Relaxed structures from a DFT study of CH2CCHCCH adsorbed on Ni/Si-terminated NiSi(010) (axes b < a < c)

They can include metastable forms and reference structures, such as a clean host or a free molecule. Learned potentials proposed many of the starting structures, and made any amorphous part.

A slab (C5H4Ni40Si40), relaxed in rev-vdW-DF2 with the first 32 atoms held:
89
Lattice="11.2008 0 0 -5.6004 10.3126 0 0 0 22.5" pbc="T T F"
Ni 1.742 0.04 6
Ni 7.342 0.04 6
Si -0.473 0.931 6
Si 5.128 0.931 6
Ni 1.058 2.618 6
Ni 6.659 2.618 6
Si 3.273 3.509 6
Si 8.873 3.509 6
Ni 1.742 5.196 6
Ni 7.343 5.196 6
Si -0.473 6.087 6
Si 5.128 6.087 6
Ni 1.058 7.774 6
Ni 6.659 7.774 6
Si -2.328 8.666 6
Si 3.273 8.666 6
Si 2.328 1.647 7.682
Si 7.928 1.647 7.682
Ni -1.058 2.538 7.682
Ni 4.542 2.538 7.682
Si 0.473 4.225 7.682
Si 6.073 4.225 7.682
Ni -1.742 5.117 7.682
Ni 3.858 5.117 7.682
Si -3.273 6.803 7.682
Si 2.328 6.803 7.682
Ni -1.058 7.695 7.682
Ni 4.542 7.695 7.682
Si 0.473 9.382 7.682
Si 6.073 9.382 7.682
Ni -1.742 10.273 7.682
Ni 3.858 10.273 7.682
Ni 1.758 0.042 9.338
Si -0.445 0.973 9.314
Ni 1.754 5.199 9.339
Ni 7.35 5.199 9.339
Si 5.137 6.097 9.346
Si 3.232 8.653 9.338
Ni 7.319 0.054 9.391
Si 5.123 0.95 9.35
Ni 1.072 2.64 9.376
Ni 6.651 2.637 9.358
Si 3.291 3.5 9.369
Si 8.896 3.536 9.367
Si -0.462 6.084 9.367
Ni 1.044 7.79 9.396
Ni 6.672 7.779 9.371
Si -2.319 8.646 9.352
Si 5.983 9.395 10.933
Ni 3.856 10.3 10.913
Si 2.357 1.651 11.037
Si 7.963 1.693 11.002
Si 6.046 4.215 11.022
Ni 3.87 5.106 10.998
Si -3.269 6.757 11.037
Si 2.359 6.79 11.034
Ni 4.494 7.694 11.03
Ni -1.751 10.243 10.988
Ni 4.517 2.509 11.115
Ni -1.069 2.569 11.06
Si 0.511 4.243 11.063
Ni -1.674 5.129 11.095
Ni -1.038 7.682 11.076
Si 0.408 9.404 11.086
Ni 1.717 0.016 12.479
Ni 7.355 0.122 12.473
Ni 1.048 2.62 12.56
Ni 6.661 2.649 12.551
Ni 7.3 5.223 12.575
Ni 1.798 5.25 12.618
Si 5.176 6.057 12.644
Ni 6.598 7.826 12.583
Ni 1.252 7.893 12.598
Si -0.467 0.871 12.674
Si 3.19 3.487 12.702
Si 8.764 3.507 12.69
Si -0.276 6.167 12.698
Si -2.413 8.524 12.656
Si 5.183 0.896 12.776
Si 3.456 8.914 12.801
C -4.959 9.236 13.878
C 4.823 9.708 13.979
C -2.533 9.761 14.056
C 4.232 0.335 14.394
C -3.868 9.934 14.526
H 3.923 1.235 14.953
H 4.477 10.003 14.983
H -0.623 10.11 15.005
H 1.522 0.412 15.262

A slab (C5H4Ni40Si40), relaxed in rev-vdW-DF2 with the first 32 atoms held:
89
Lattice="11.2008 0 0 -5.6004 10.3126 0 0 0 22.5" pbc="T T F"
Ni 1.742 0.04 6
Ni 7.342 0.04 6
Si -0.473 0.931 6
Si 5.128 0.931 6
Ni 1.058 2.618 6
Ni 6.659 2.618 6
Si 3.273 3.509 6
Si 8.873 3.509 6
Ni 1.742 5.196 6
Ni 7.343 5.196 6
Si -0.473 6.087 6
Si 5.128 6.087 6
Ni 1.058 7.774 6
Ni 6.659 7.774 6
Si -2.328 8.666 6
Si 3.273 8.666 6
Si 2.328 1.647 7.682
Si 7.928 1.647 7.682
Ni -1.058 2.538 7.682
Ni 4.542 2.538 7.682
Si 0.473 4.225 7.682
Si 6.073 4.225 7.682
Ni -1.742 5.117 7.682
Ni 3.858 5.117 7.682
Si -3.273 6.803 7.682
Si 2.328 6.803 7.682
Ni -1.058 7.695 7.682
Ni 4.542 7.695 7.682
Si 0.473 9.382 7.682
Si 6.073 9.382 7.682
Ni -1.742 10.273 7.682
Ni 3.858 10.273 7.682
Ni 7.337 0.023 9.345
Si -0.429 0.92 9.308
Si 5.161 0.893 9.347
Ni 1.05 2.633 9.343
Si 3.227 3.521 9.304
Si 8.846 3.536 9.321
Ni 7.359 5.231 9.347
Si 5.142 6.156 9.33
Si 3.253 8.624 9.338
Ni 1.755 0.022 9.404
Ni 6.662 2.623 9.356
Ni 1.72 5.223 9.363
Si -0.494 6.115 9.379
Ni 1.037 7.795 9.398
Ni 6.683 7.801 9.368
Si -2.276 8.644 9.41
Ni -1.072 2.537 10.918
Ni 4.54 2.539 10.904
Si 5.998 4.267 10.937
Ni 3.86 5.15 10.907
Ni 3.846 10.233 10.898
Si 7.949 1.619 11.012
Si 2.402 1.669 10.99
Si 0.438 4.233 11.028
Si -3.234 6.795 11.046
Si 2.323 6.825 11.037
Ni -1.709 5.116 11.077
Ni 4.458 7.713 11.126
Si 0.5 9.357 11.14
Si 6.004 9.357 11.053
Ni -1.699 10.249 11.05
Ni -1.062 7.649 11.196
Ni 6.601 2.704 12.436
Ni 1.736 0.108 12.471
Si -0.4 0.994 12.498
Ni 1.15 2.687 12.516
Ni 1.844 5.186 12.485
Ni 7.26 5.216 12.486
Ni 6.618 7.763 12.537
Si 8.755 3.492 12.567
Ni 1.082 7.717 12.64
Ni 7.326 0.182 12.685
Si 5.164 0.994 12.654
Si 3.347 3.498 12.66
Si 5.132 6.007 12.657
Si -2.485 8.653 12.688
Si 3.162 8.751 12.812
Si -0.332 5.809 12.909
C 9.66 0.925 13.999
C -1.418 3.389 14.135
C 3.345 10.064 14.218
C -0.981 4.78 14.528
C 9.914 2.169 14.767
H -1.838 5.367 14.91
H 2.836 9.889 15.177
H -0.182 4.791 15.288
H -0.901 2.088 15.794
